Relaxed surfaces of Sc7Ir8K15O30 (C2/m)

Miller indices refer to the conventional cell with roughly a = 23.6 Å, b = 3.2 Å, c = 21.2 Å, beta = 101.6°. A slab's termination, or an adsorbate's site, needn't be the most stable one. Unless it was free, the lattice is the bulk crystal's, which may come from another functional.

A (101) slab (16 Ir, 30 K, 60 O and 14 Sc atoms), relaxed in r2SCAN with the first 40 atoms held:
120
Lattice="3.2488 0 0 0 34.5574 0 0 0 28.0243" pbc="T T F"
O 0 19.592 12.546
O 0 33.479 12.471
O 0 12.88 12.576
O 0 26.673 12.622
K 1.624 0.977 12.724
O 0 5.873 12.699
Sc 1.624 11.473 12.749
K 1.624 7.984 12.82
K 1.624 21.689 12.752
Sc 1.624 25.262 12.82
Ir 1.624 32.207 12.78
Sc 1.624 4.494 12.89
O 0 10.094 12.94
K 1.624 14.99 12.915
Ir 1.624 18.317 12.859
K 1.624 28.836 12.887
O 0 23.851 13.017
O 0 3.087 13.064
O 0 30.932 13.093
O 0 17.046 13.168
O 1.624 11.34 14.879
O 1.624 18.054 14.932
O 1.624 31.947 14.856
O 1.624 4.42 15.012
O 1.624 25.165 14.968
Ir 0 10.015 15.078
K 0 20.164 15.119
K 0 34.025 15.093
Sc 0 3.002 15.215
K 0 6.628 15.237
Sc 0 23.757 15.162
Ir 0 30.675 15.166
K 0 13.438 15.257
Ir 0 16.777 15.251
K 0 27.314 15.255
O 1.624 1.601 15.405
O 1.624 8.728 15.383
O 1.624 22.344 15.363
O 1.624 29.402 15.476
O 1.624 15.496 15.556
K 1.624 10.949 7.728
K 1.624 24.835 7.709
O 0 2.035 7.786
K 1.624 4.266 7.759
K 1.624 18.109 7.797
O 0 22.643 7.8
K 1.624 31.998 7.794
O 0 8.731 7.863
O 0 15.825 8.012
O 0 29.664 8.032
Ir 1.624 0.849 8.124
Ir 1.624 7.557 8.249
Ir 1.624 21.466 8.163
O 0 13.075 8.31
Sc 1.624 14.552 8.283
O 0 26.915 8.349
Sc 1.624 28.391 8.319
O 0 20.149 8.419
O 0 34.078 8.354
O 0 6.237 8.511
O 1.624 0.455 10.104
O 1.624 21.103 10.151
K 0 2.635 10.325
O 1.624 7.219 10.256
O 1.624 14.367 10.287
K 0 23.269 10.347
O 1.624 28.203 10.323
K 0 9.396 10.364
Sc 0 12.916 10.416
Ir 0 33.761 10.399
K 0 16.573 10.539
Ir 0 19.858 10.468
Sc 0 26.738 10.463
K 0 30.446 10.512
Ir 0 5.964 10.558
O 1.624 11.539 10.614
O 1.624 4.663 10.724
O 1.624 25.369 10.659
O 1.624 32.499 10.687
O 1.624 18.605 10.766
O 0 9.732 17.171
O 0 23.67 17.313
O 0 30.4 17.257
O 0 2.926 17.36
O 0 16.524 17.357
Ir 1.624 8.476 17.467
K 1.624 11.733 17.47
K 1.624 18.577 17.512
Sc 1.624 22.309 17.514
K 1.624 32.437 17.466
Sc 1.624 1.556 17.56
K 1.624 5.049 17.636
Ir 1.624 15.247 17.632
Ir 1.624 29.149 17.555
O 0 0.098 17.695
O 0 20.846 17.676
K 1.624 25.753 17.66
O 0 7.228 17.794
O 0 13.911 17.763
O 0 27.907 17.872
O 1.624 8.184 19.52
O 1.624 22.179 19.635
O 1.624 28.874 19.604
O 1.624 1.392 19.671
Sc 0 20.713 19.678
Sc 0 34.474 19.699
Ir 0 6.87 19.785
Sc 0 13.736 19.765
O 1.624 15.173 19.792
Ir 0 27.557 19.862
O 1.624 12.446 20.008
O 1.624 19.451 19.99
O 1.624 33.202 19.979
O 1.624 5.696 20.164
K 0 10.195 20.203
K 0 17.238 20.228
O 1.624 26.382 20.222
K 0 30.917 20.21
K 0 3.495 20.277
K 0 24.224 20.308

A (101) slab (16 Ir, 30 K, 60 O and 14 Sc atoms), relaxed in r2SCAN:
120
Lattice="3.2488 0 0 0 34.5574 0 0 0 28.1102" pbc="T T F"
K 1.624 14.015 7.744
K 1.624 27.976 7.741
K 1.624 0.117 7.814
O 0 11.816 7.845
O 0 25.74 7.85
K 1.624 7.293 7.851
K 1.624 21.173 7.85
O 0 32.489 8.029
O 0 5.023 8.059
O 0 18.862 8.075
Ir 1.624 10.642 8.22
Ir 1.624 24.556 8.2
Sc 1.624 3.751 8.331
O 0 2.273 8.356
O 0 16.11 8.373
Sc 1.624 17.588 8.351
O 0 23.231 8.443
Ir 1.624 31.312 8.418
O 0 9.328 8.485
O 0 29.956 8.55
O 1.624 10.286 10.209
O 1.624 24.169 10.184
O 1.624 3.575 10.336
K 0 12.452 10.381
O 1.624 17.393 10.353
K 0 26.288 10.413
O 1.624 31.11 10.446
Sc 0 2.112 10.455
Ir 0 9.04 10.534
Sc 0 15.928 10.481
Ir 0 22.925 10.49
K 0 33.262 10.517
O 1.624 0.779 10.632
K 0 5.766 10.598
K 0 19.627 10.574
Sc 0 29.69 10.613
O 1.624 14.561 10.675
O 1.624 7.789 10.83
O 1.624 21.669 10.775
O 1.624 28.334 10.79
O 0 2.02 12.589
O 0 8.766 12.618
O 0 15.858 12.642
O 0 22.65 12.574
O 0 29.673 12.743
Ir 1.624 0.699 12.789
K 1.624 10.883 12.783
Sc 1.624 14.466 12.833
K 1.624 24.738 12.811
K 1.624 4.14 12.943
Ir 1.624 7.492 12.929
K 1.624 18.019 12.924
Ir 1.624 21.38 12.866
K 1.624 31.883 12.948
O 0 13.048 13.03
Sc 1.624 28.26 12.956
O 0 26.861 13.138
O 0 33.973 13.105
O 0 6.21 13.244
O 0 20.106 13.177
O 1.624 0.461 14.866
O 1.624 21.123 14.933
O 1.624 7.256 15.006
O 1.624 14.368 14.973
O 1.624 28.181 15.081
K 0 2.532 15.168
K 0 9.346 15.162
Sc 0 12.97 15.154
Ir 0 19.849 15.244
K 0 23.21 15.186
Ir 0 33.738 15.181
Ir 0 5.973 15.321
K 0 16.491 15.299
Sc 0 26.764 15.277
K 0 30.346 15.327
O 1.624 11.556 15.367
O 1.624 4.652 15.521
O 1.624 18.58 15.536
O 1.624 25.371 15.468
O 1.624 32.464 15.492
O 0 12.895 17.32
O 0 19.56 17.335
O 0 33.441 17.28
O 0 26.668 17.435
K 1.624 0.906 17.513
O 0 5.893 17.478
Sc 1.624 11.539 17.497
K 1.624 21.602 17.536
K 1.624 7.967 17.593
Ir 1.624 18.304 17.621
Sc 1.624 25.302 17.629
Ir 1.624 32.19 17.576
Sc 1.624 4.56 17.655
O 0 10.119 17.664
K 1.624 14.941 17.697
K 1.624 28.777 17.729
O 0 3.096 17.774
O 0 23.836 17.757
O 0 17.061 17.926
O 0 30.944 17.901
O 1.624 11.273 19.56
O 1.624 31.902 19.626
Ir 0 9.917 19.692
O 1.624 17.998 19.668
O 1.624 25.119 19.738
Sc 0 2.921 19.779
O 1.624 4.399 19.754
Sc 0 23.642 19.759
Ir 0 16.673 19.91
Ir 0 30.587 19.891
O 1.624 22.368 20.035
O 1.624 1.649 20.052
O 1.624 8.74 20.081
K 0 6.555 20.297
O 1.624 15.489 20.261
K 0 20.057 20.26
O 1.624 29.413 20.265
K 0 33.936 20.26
K 0 13.253 20.369
K 0 27.214 20.366

A (403) slab (24 Ir, 45 K, 90 O and 21 Sc atoms), relaxed in r2SCAN with the first 67 atoms held:
180
Lattice="3.2488 0 0 -1.6244 60.2367 0 0 0 27.5582" pbc="T T F"
Sc 0 3.531 11.634
O 1.624 4.964 11.599
O 1.624 2.117 11.658
K 0 44.707 11.659
O 0 27.343 11.84
O 0 24.494 11.9
Sc 1.624 25.919 11.87
K 0 7.13 12.081
O 1.624 46.874 12.141
Sc 0 48.306 12.107
O 1.624 49.72 12.082
Ir 0 10.512 12.322
O 1.624 11.851 12.28
K 1.624 29.46 12.357
O 1.624 9.198 12.473
O 0 34.119 12.489
Ir 1.624 32.82 12.647
K 0 51.802 12.643
O 0 31.518 12.808
O 1.624 56.438 12.806
K 0 13.89 12.901
K 1.624 36.13 12.982
Ir 0 55.137 12.964
O 1.624 18.513 13.121
O 1.624 53.837 13.122
Ir 0 17.206 13.288
K 0 58.485 13.27
O 1.624 15.898 13.441
O 0 40.996 13.532
K 0 20.586 13.555
O 0 38.187 13.567
Sc 1.624 39.604 13.56
O 0 3.197 13.747
O 0 0.349 13.808
Sc 1.624 1.77 13.781
K 1.624 43.078 13.9
Sc 0 24.149 14.019
O 1.624 25.57 13.992
O 1.624 22.722 14.053
K 1.624 5.333 14.245
Sc 1.624 46.551 14.24
O 0 47.969 14.233
O 0 45.159 14.267
O 0 10.02 14.359
Ir 1.624 8.712 14.512
K 0 27.67 14.529
O 0 7.406 14.679
O 1.624 32.318 14.678
Ir 0 31.018 14.836
K 1.624 50.025 14.818
K 1.624 12.029 14.898
O 1.624 29.717 14.994
O 0 54.638 14.992
K 0 34.353 15.157
Ir 1.624 53.335 15.153
O 0 16.72 15.326
O 0 52.036 15.31
K 1.624 56.696 15.443
O 0 14.067 15.52
Ir 1.624 15.407 15.478
K 1.624 18.789 15.718
O 1.624 36.435 15.718
Sc 0 37.849 15.693
O 1.624 39.282 15.659
Sc 0 0 15.93
O 1.624 1.424 15.899
O 0 58.812 15.96
K 1.624 33.69 7.533
K 0 55.378 7.793
O 1.624 53.268 7.89
O 1.624 50.544 7.965
Sc 0 51.866 8.019
K 0 17.565 8.135
O 1.624 12.681 8.185
O 1.624 15.4 8.157
Sc 0 14.037 8.252
O 0 37.843 8.252
K 1.624 40.065 8.423
O 1.624 59.969 8.444
O 0 35.312 8.496
Ir 1.624 36.649 8.45
K 1.624 1.912 8.628
Ir 0 58.768 8.672
O 1.624 22.095 8.756
O 1.624 57.442 8.778
K 0 24.239 8.908
Ir 0 20.881 8.988
O 1.624 19.552 9.093
O 0 44.366 9.075
K 1.624 46.71 9.102
K 1.624 8.846 9.28
Ir 1.624 43.177 9.317
O 0 41.833 9.422
O 0 3.868 9.522
O 0 6.613 9.461
Sc 1.624 5.329 9.62
O 1.624 26.296 9.758
O 1.624 29.049 9.789
Sc 0 27.724 9.867
Sc 1.624 50.009 9.913
K 0 31.208 10.013
O 0 48.598 10.042
O 0 51.492 10.029
Sc 1.624 12.166 10.107
O 0 10.751 10.273
O 0 13.606 10.256
O 1.624 35.93 10.355
K 1.624 53.612 10.421
Ir 0 34.644 10.469
O 1.624 33.34 10.582
O 0 58.208 10.608
K 1.624 15.743 10.725
K 0 38.102 10.838
Ir 1.624 56.933 10.778
O 0 20.298 10.921
O 0 55.663 10.938
K 0 0.098 11.058
Ir 1.624 19.02 11.093
O 0 17.745 11.245
O 1.624 42.592 11.266
K 1.624 22.424 11.35
O 1.624 40.006 11.437
Ir 0 41.32 11.418
O 0 23.812 16.141
O 0 20.971 16.173
Sc 1.624 22.425 16.182
K 0 41.36 16.16
K 0 3.487 16.442
Ir 0 44.772 16.373
O 1.624 46.075 16.385
O 1.624 43.489 16.519
O 1.624 8.173 16.555
Ir 0 6.898 16.707
K 1.624 25.801 16.693
O 1.624 5.62 16.878
O 0 30.515 16.894
K 0 48.036 16.917
Ir 1.624 29.221 17.024
K 0 10.17 17.074
O 0 27.943 17.161
O 1.624 52.802 17.238
Ir 0 51.498 17.328
O 1.624 50.209 17.44
O 1.624 12.306 17.544
O 1.624 15.16 17.531
K 1.624 32.589 17.503
Sc 0 13.743 17.691
Sc 1.624 36.05 17.689
K 0 54.944 17.703
O 0 34.737 17.752
O 0 37.487 17.796
Sc 0 58.428 17.932
O 1.624 57.101 18.026
O 1.624 59.856 18.049
Sc 0 20.575 18.147
O 1.624 19.308 18.317
O 1.624 22.05 18.273
O 0 44.231 18.372
K 0 17.049 18.489
Ir 1.624 42.901 18.475
K 1.624 39.543 18.612
O 0 6.366 18.706
O 0 41.694 18.727
Ir 1.624 5.037 18.81
K 1.624 1.668 18.876
O 0 3.826 19.042
O 1.624 28.608 19.011
Ir 0 27.27 19.087
K 0 23.927 19.184
O 1.624 26.079 19.303
K 1.624 46.063 19.288
Ir 1.624 49.476 19.331
O 0 50.808 19.307
Sc 1.624 11.877 19.548
O 0 48.276 19.514
O 0 10.516 19.646
O 0 13.234 19.616
K 1.624 8.349 19.66
K 0 30.175 20.098
K 1.624 52.496 20.082

A (201) slab (16 Ir, 30 K, 60 O and 14 Sc atoms), relaxed in r2SCAN with the first 69 atoms held:
120
Lattice="3.2488 0 0 -1.6244 26.2346 0 0 0 34.2227" pbc="T T F"
O 0 2.58 12.431
O 0 19.866 12.38
Ir 1.624 3.902 12.485
O 1.624 11.187 12.542
Ir 0 12.494 12.588
O 1.624 13.806 12.63
Sc 1.624 21.274 12.573
O 0 5.231 12.65
O 0 22.689 12.761
K 0 15.77 13.394
K 1.624 7.149 13.58
K 1.624 24.722 13.583
O 1.624 17.781 14.232
O 1.624 0.469 14.333
Ir 0 1.785 14.37
O 1.624 3.101 14.422
O 0 9.05 14.424
Sc 0 19.193 14.423
Ir 1.624 10.366 14.475
O 0 11.682 14.513
O 1.624 20.605 14.613
K 0 5.002 15.265
K 1.624 13.664 15.262
K 0 22.616 15.451
O 0 15.697 16.085
O 1.624 6.919 16.195
O 1.624 24.579 16.215
O 0 0.964 16.304
Sc 1.624 17.111 16.272
Ir 0 25.891 16.258
Ir 0 8.249 16.361
O 1.624 9.571 16.414
O 0 18.52 16.465
K 1.624 2.875 17.101
K 0 11.553 17.121
K 1.624 20.512 17.321
O 1.624 13.619 17.933
O 0 4.816 17.998
Sc 0 15.039 18.121
O 0 22.462 18.097
Ir 1.624 23.772 18.142
Sc 1.624 6.217 18.21
O 0 25.08 18.187
O 1.624 16.44 18.315
O 0 7.597 18.398
K 0 0.783 18.975
K 1.624 9.596 19.083
K 0 18.41 19.192
O 0 11.596 19.768
O 1.624 2.753 19.852
Sc 0 4.154 20.046
Sc 1.624 12.976 19.956
O 1.624 20.347 19.979
Ir 0 21.655 20.025
O 1.624 22.965 20.07
O 1.624 5.574 20.233
O 0 14.377 20.169
K 0 24.916 20.846
K 0 7.64 21.045
K 1.624 16.318 21.065
O 0 0.673 21.702
O 1.624 9.622 21.753
Ir 0 10.944 21.806
Sc 1.624 2.081 21.895
O 0 18.229 21.863
Ir 1.624 19.536 21.909
O 1.624 12.273 21.972
O 0 20.848 21.951
O 0 3.496 22.082
K 1.624 22.521 7.564
K 0 13.934 7.963
O 0 6.683 8.734
O 0 24.061 8.691
O 1.624 15.533 8.838
Ir 0 16.872 8.945
O 1.624 18.081 8.91
Sc 1.624 7.973 9.016
O 1.624 0.54 9.09
O 0 9.377 9.135
Sc 1.624 25.518 9.086
K 0 2.801 9.231
K 0 20 9.587
K 1.624 11.278 9.844
O 1.624 4.485 10.469
O 1.624 21.96 10.482
Sc 0 5.856 10.584
O 0 13.309 10.619
Ir 1.624 14.612 10.71
Sc 0 23.334 10.723
O 0 15.889 10.793
O 1.624 7.293 10.928
O 1.624 24.768 10.944
K 1.624 17.893 11.563
K 1.624 0.741 11.727
K 0 9.233 11.79
K 1.624 22.868 22.687
K 1.624 5.391 22.938
K 0 14.028 22.899
O 0 24.844 23.469
O 0 7.537 23.649
Ir 1.624 8.833 23.681
O 0 10.13 23.732
O 1.624 16.109 23.695
Sc 0 0.079 23.793
Ir 0 17.398 23.774
O 1.624 1.464 23.914
O 1.624 18.705 23.872
K 0 20.83 24.668
K 1.624 11.712 25.094
K 0 3.181 25.185
O 1.624 22.748 25.285
Sc 0 24.191 25.388
Ir 0 6.714 25.484
O 1.624 7.985 25.541
O 0 13.901 25.515
Ir 1.624 15.112 25.489
O 1.624 5.509 25.578
O 0 16.447 25.636
O 1.624 25.458 25.653
K 1.624 18.058 26.505

A (203) slab (16 Ir, 30 K, 60 O and 14 Sc atoms), relaxed in r2SCAN with the first 60 atoms held:
120
Lattice="3.2488 0 0 -1.6244 44.4198 0 0 0 29.345" pbc="T T F"
Ir 0 15.822 12.035
O 0 1.959 12.056
O 1.624 42.172 12.135
K 0 44.241 12.058
Ir 1.624 28.399 12.334
O 1.624 10.396 12.534
O 1.624 14.607 12.541
K 0 12.527 12.573
Ir 0 40.966 12.643
O 0 27.192 12.842
Ir 0 9.12 12.941
K 1.624 25.103 12.94
O 0 22.947 12.971
O 1.624 39.757 13.155
K 0 37.655 13.285
O 1.624 7.898 13.448
Sc 1.624 21.594 13.383
O 1.624 35.477 13.368
K 0 5.802 13.638
O 1.624 3.586 13.768
O 0 20.226 13.809
Sc 0 34.116 13.788
K 1.624 18.011 13.939
O 0 15.914 14.129
Sc 0 2.218 14.194
O 1.624 32.755 14.208
K 0 30.577 14.291
O 1.624 28.475 14.422
O 1.624 0.865 14.605
Ir 1.624 14.692 14.635
K 1.624 43.129 14.636
O 0 41.04 14.734
Ir 0 27.266 14.934
O 0 9.206 15.036
K 1.624 11.285 15.004
O 0 13.416 15.043
Ir 1.624 39.833 15.242
O 1.624 26.06 15.441
Ir 1.624 7.99 15.541
O 1.624 21.853 15.52
K 0 23.991 15.519
O 0 38.626 15.751
Sc 0 20.492 15.915
O 0 34.363 15.924
K 1.624 36.529 15.865
O 0 6.779 16.06
K 1.624 4.666 16.211
O 0 2.476 16.318
O 1.624 19.161 16.323
Sc 1.624 33.003 16.34
K 0 17.058 16.541
Sc 1.624 1.113 16.742
O 1.624 14.955 16.758
O 0 31.64 16.764
K 1.624 29.45 16.871
O 0 27.337 17.022
Sc 0 13.624 17.167
K 0 42.006 17.216
O 1.624 44.173 17.157
O 1.624 39.91 17.331
K 1.624 27.338 7.663
O 0 25.19 8.016
O 1.624 37.427 8.386
K 1.624 20.308 8.475
Sc 1.624 23.941 8.483
O 0 22.507 8.718
K 0 32.848 8.79
Sc 0 36.359 8.819
O 0 18.144 8.935
O 1.624 30.605 9.107
O 1.624 34.829 9.175
Ir 1.624 17.043 9.495
K 1.624 13.674 9.598
Ir 0 29.567 9.695
O 0 15.786 9.965
O 0 11.499 10.123
O 1.624 28.342 10.248
K 0 26.309 10.405
K 1.624 38.892 10.395
Sc 1.624 10.248 10.545
O 1.624 24.07 10.479
K 1.624 6.709 10.716
O 0 8.842 10.795
Sc 0 22.652 10.847
O 0 36.59 10.858
O 1.624 21.33 11.238
Sc 1.624 35.179 11.224
O 0 4.596 11.283
K 0 19.187 11.326
O 1.624 17 11.518
K 1.624 31.769 11.621
O 0 33.832 11.687
Sc 1.624 3.376 11.763
O 0 29.563 11.831
Ir 1.624 26.155 17.529
O 1.624 8.125 17.586
O 1.624 12.436 17.649
Ir 0 38.635 17.77
O 0 20.769 18.024
Ir 0 6.885 18.092
K 0 10.144 18.07
O 0 24.982 18.051
K 1.624 22.799 18.233
O 1.624 37.534 18.308
Ir 1.624 19.546 18.433
O 1.624 33.213 18.487
O 1.624 5.902 18.625
K 0 35.367 18.709
Sc 0 31.794 18.769
O 0 18.393 19.038
O 1.624 30.561 19.241
O 1.624 26.248 19.587
K 1.624 16.394 19.715
K 0 28.389 19.863
Ir 0 25.001 20.072
O 1.624 19.878 20.445
O 1.624 23.909 20.635
Ir 0 18.691 21.082
K 0 21.885 21.225
O 1.624 17.748 21.761
